Relaxed structures: C2/c Nb2O5(100) on I4122 CdAs2(100)

3 cells of Nb2O5(100) on 2 of CdAs2(100), with [010] along [001]; the film is strained by −3.4% and −3.9% in the plane and +2.8% along its normal. The learned potential PET-MAD placed the film on the substrate, for up to three pairs of terminations. DFT then relaxed up to 6 Å on each side of the interface, with the rest of the substrate held and the rest of the film rigid, and the same atoms of each slab alone.

The interface (48 As, 24 Cd, 36 Nb and 90 O atoms), relaxed in r2SCAN+rVV10:
198
Lattice="4.7008 0 0 0 15.9936 0 0 0 57.6" pbc="T T F"
Cd 0.081 0.507 7.017
Cd 0.081 8.504 7.017
As 1.991 2.208 7.106
As 1.991 10.205 7.106
As 0.592 3.607 8.544
As 0.592 11.603 8.544
As 2.851 0.548 8.717
As 2.851 8.545 8.717
As 4.163 2.097 10.114
As 4.163 10.094 10.114
Cd 2.3 4.062 10.532
Cd 2.3 12.059 10.532
Cd 1.089 0.09 10.795
Cd 1.089 8.087 10.795
As 4.107 5.995 11.156
As 4.107 13.991 11.156
As 0.588 4.482 12.654
As 2.938 7.513 12.654
As 0.588 12.479 12.654
As 2.938 15.51 12.654
As 1.763 5.998 14.17
As 1.763 13.994 14.17
Cd 0 0 14.654
Cd 3.526 3.998 14.654
Cd 0 7.997 14.654
Cd 3.526 11.995 14.654
As 1.763 1.999 15.137
As 1.763 9.996 15.137
As 2.938 0.484 16.653
As 0.588 3.515 16.653
As 2.938 8.481 16.653
As 0.588 11.511 16.653
As 4.113 1.999 18.168
As 4.113 9.996 18.168
Cd 1.175 0 18.652
Cd 2.35 3.998 18.652
Cd 1.175 7.997 18.652
Cd 2.35 11.995 18.652
As 4.113 5.998 19.136
As 4.113 13.994 19.136
As 0.588 4.482 20.651
As 2.938 7.513 20.651
As 0.588 12.479 20.651
As 2.938 15.51 20.651
As 1.763 5.998 22.166
As 1.763 13.994 22.166
Cd 0 0 22.65
Cd 3.526 3.998 22.65
Cd 0 7.997 22.65
Cd 3.526 11.995 22.65
As 1.763 1.999 23.134
As 1.763 9.996 23.134
As 2.938 0.484 24.65
As 0.588 3.515 24.65
As 2.938 8.481 24.65
As 0.588 11.511 24.65
As 4.122 1.996 26.154
As 4.124 9.988 26.163
Cd 2.436 4.084 26.512
Cd 2.357 12.029 26.645
Cd 1.202 0.032 26.739
Cd 1.256 8.055 26.858
As 4.093 6.062 27.181
As 4.056 14.048 27.165
As 0.674 4.466 28.549
As 0.596 12.604 28.735
As 2.991 15.665 28.67
As 2.999 7.518 28.828
As 1.565 14.378 30.143
As 1.668 5.984 30.195
Cd 3.642 4.278 30.442
Cd 3.411 12.608 30.593
O 3.696 0.596 32.506
O 4.226 3.28 32.458
O 4.289 8.632 32.51
O 3.698 11.301 32.47
O 3.762 5.882 32.618
O 4.224 13.867 32.581
Nb 0.279 1.728 33.399
Nb 0.323 7.092 33.378
Nb 2.975 9.719 33.405
O 1.344 10.751 33.445
Nb 2.932 15.078 33.401
O 1.332 0.119 33.488
O 1.897 2.763 33.466
Nb 2.908 4.389 33.539
O 1.955 8.113 33.455
Nb 0.341 12.373 33.532
O 1.872 13.433 33.611
O 1.405 5.458 33.651
O 4.395 1.942 35.166
O 4.43 7.292 35.157
O 3.56 9.944 35.171
O 3.542 15.278 35.166
O 3.607 4.553 35.271
O 4.359 12.561 35.263
O 1.945 1.199 36.557
O 1.318 3.854 36.564
O 1.96 6.536 36.554
O 1.313 9.199 36.558
O 1.943 11.852 36.563
O 1.303 14.532 36.555
Nb 0.37 2.347 36.937
Nb 0.38 7.678 36.926
Nb 2.888 10.343 36.942
Nb 2.88 15.676 36.934
Nb 2.874 5.019 36.983
Nb 0.387 13.016 36.983
O 4.354 0.571 37.818
O 3.612 3.233 37.841
O 4.366 5.91 37.829
O 3.609 8.568 37.817
O 4.351 11.231 37.84
O 3.598 13.906 37.831
O 1.262 2.292 38.904
O 2 4.956 38.907
O 1.262 7.623 38.904
O 2 10.287 38.907
O 1.262 12.954 38.904
O 2 15.619 38.907
Nb 0.543 0.508 39.8
Nb 2.718 3.172 39.801
Nb 0.543 5.839 39.8
Nb 2.718 8.504 39.801
Nb 0.543 11.17 39.8
Nb 2.718 13.835 39.801
O 3.696 1.704 40.186
O 4.265 4.37 40.183
O 3.696 7.035 40.186
O 4.265 9.701 40.183
O 3.696 12.366 40.186
O 4.265 15.032 40.183
O 1.225 0.907 41.54
O 2.036 3.576 41.54
O 1.225 6.238 41.54
O 2.036 8.907 41.54
O 1.225 11.57 41.54
O 2.036 14.238 41.54
O 3.7 0.12 42.896
O 4.263 2.786 42.896
O 3.7 5.451 42.896
O 4.263 8.117 42.896
O 3.7 10.782 42.896
O 4.263 13.448 42.896
Nb 0.545 1.319 43.275
Nb 2.716 3.985 43.275
Nb 0.545 6.65 43.275
Nb 2.716 9.317 43.275
Nb 0.545 11.981 43.275
Nb 2.716 14.648 43.275
O 1.998 2.206 44.175
O 1.261 4.868 44.173
O 1.998 7.537 44.175
O 1.261 10.199 44.173
O 1.998 12.869 44.175
O 1.261 15.53 44.173
O 4.351 1.22 45.245
O 3.613 3.886 45.242
O 4.351 6.551 45.245
O 3.613 9.217 45.242
O 4.351 11.882 45.245
O 3.613 14.549 45.242
Nb 2.884 2.114 46.13
Nb 0.382 4.777 46.13
Nb 2.884 7.445 46.13
Nb 0.382 10.108 46.13
Nb 2.884 12.776 46.13
Nb 0.382 15.439 46.13
O 1.952 0.607 46.515
O 1.309 3.271 46.522
O 1.952 5.938 46.515
O 1.309 8.602 46.522
O 1.952 11.27 46.515
O 1.309 13.933 46.522
O 3.544 2.54 47.873
O 4.415 5.206 47.869
O 3.544 7.871 47.873
O 4.415 10.537 47.869
O 3.544 13.203 47.873
O 4.415 15.869 47.869
O 1.358 1.694 49.629
O 1.895 4.361 49.624
O 1.358 7.025 49.629
O 1.895 9.692 49.624
O 1.358 12.357 49.629
O 1.895 15.023 49.624
Nb 0.304 0.027 49.653
Nb 2.95 2.692 49.656
Nb 0.304 5.358 49.653
Nb 2.95 8.023 49.656
Nb 0.304 10.689 49.653
Nb 2.95 13.354 49.656
O 4.215 3.885 50.549
O 4.215 9.216 50.549
O 4.215 14.547 50.549
O 3.74 1.219 50.55
O 3.74 6.55 50.55
O 3.74 11.882 50.55

The strained slab of C2/c Nb2O5(100) alone (36 Nb and 90 O atoms), relaxed in r2SCAN+rVV10:
126
Lattice="4.7008 0 0 0 15.9936 0 0 0 32" pbc="T T F"
O 3.702 0.618 7.017
O 4.26 3.284 7.017
O 3.702 5.95 7.017
O 4.261 8.616 7.017
O 3.701 11.281 7.017
O 4.261 13.947 7.017
O 1.368 0.125 7.939
Nb 0.297 1.711 7.892
O 1.894 2.79 7.939
Nb 2.964 4.376 7.893
O 1.368 5.457 7.939
Nb 0.297 7.042 7.892
O 1.894 8.122 7.939
Nb 2.964 9.708 7.893
O 1.368 10.788 7.939
Nb 0.297 12.373 7.892
O 1.893 13.454 7.939
Nb 2.964 15.039 7.893
O 4.397 1.895 9.679
O 3.566 4.561 9.68
O 4.397 7.227 9.679
O 3.566 9.892 9.68
O 4.396 12.558 9.679
O 3.566 15.223 9.68
O 1.954 1.184 11.026
O 1.308 3.85 11.026
O 1.954 6.515 11.026
O 1.308 9.182 11.026
O 1.954 11.847 11.026
O 1.308 14.513 11.026
Nb 0.376 2.337 11.404
Nb 2.886 5.003 11.405
Nb 0.376 7.669 11.404
Nb 2.886 10.334 11.405
Nb 0.376 13 11.404
Nb 2.886 15.665 11.405
O 4.358 0.559 12.296
O 3.605 3.224 12.296
O 4.358 5.89 12.296
O 3.605 8.555 12.296
O 4.358 11.221 12.296
O 3.605 13.886 12.296
O 1.263 2.274 13.367
O 2.001 4.939 13.369
O 1.263 7.605 13.367
O 2.001 10.27 13.369
O 1.263 12.936 13.367
O 2.001 15.601 13.369
Nb 0.544 0.49 14.262
Nb 2.719 3.155 14.264
Nb 0.544 5.821 14.262
Nb 2.719 8.486 14.264
Nb 0.544 11.153 14.262
Nb 2.719 13.817 14.264
O 3.697 1.686 14.649
O 4.266 4.352 14.646
O 3.697 7.017 14.649
O 4.266 9.683 14.646
O 3.697 12.348 14.649
O 4.266 15.015 14.646
O 1.226 0.89 16.002
O 2.037 3.558 16.003
O 1.226 6.221 16.002
O 2.037 8.89 16.003
O 1.226 11.552 16.002
O 2.037 14.221 16.003
O 3.701 0.102 17.358
O 4.264 2.768 17.358
O 3.701 5.434 17.358
O 4.264 8.1 17.358
O 3.701 10.765 17.358
O 4.264 13.431 17.358
Nb 0.546 1.301 17.738
Nb 2.717 3.968 17.737
Nb 0.546 6.633 17.738
Nb 2.717 9.299 17.737
Nb 0.546 11.964 17.738
Nb 2.717 14.63 17.737
O 1.999 2.189 18.637
O 1.261 4.851 18.635
O 1.999 7.52 18.637
O 1.261 10.182 18.635
O 1.999 12.851 18.637
O 1.261 15.513 18.635
O 4.352 1.202 19.707
O 3.614 3.869 19.704
O 4.352 6.533 19.707
O 3.614 9.2 19.704
O 4.352 11.864 19.707
O 3.614 14.531 19.704
Nb 2.885 2.096 20.593
Nb 0.383 4.76 20.592
Nb 2.885 7.428 20.593
Nb 0.383 10.091 20.592
Nb 2.885 12.759 20.593
Nb 0.383 15.422 20.592
O 1.953 0.59 20.977
O 1.31 3.253 20.984
O 1.953 5.921 20.977
O 1.31 8.584 20.984
O 1.953 11.252 20.977
O 1.31 13.915 20.984
O 3.545 2.523 22.336
O 4.416 5.189 22.332
O 3.545 7.854 22.336
O 4.416 10.52 22.332
O 3.545 13.185 22.336
O 4.416 15.851 22.332
Nb 0.305 0.01 24.116
O 1.359 1.677 24.092
Nb 2.95 2.675 24.118
O 1.896 4.343 24.087
Nb 0.305 5.341 24.116
O 1.359 7.008 24.092
Nb 2.95 8.006 24.118
O 1.896 9.675 24.087
Nb 0.305 10.672 24.116
O 1.359 12.339 24.092
Nb 2.95 13.337 24.118
O 1.896 15.006 24.087
O 3.74 1.202 25.013
O 4.216 3.867 25.012
O 3.74 6.533 25.013
O 4.216 9.198 25.012
O 3.74 11.864 25.013
O 4.216 14.53 25.012
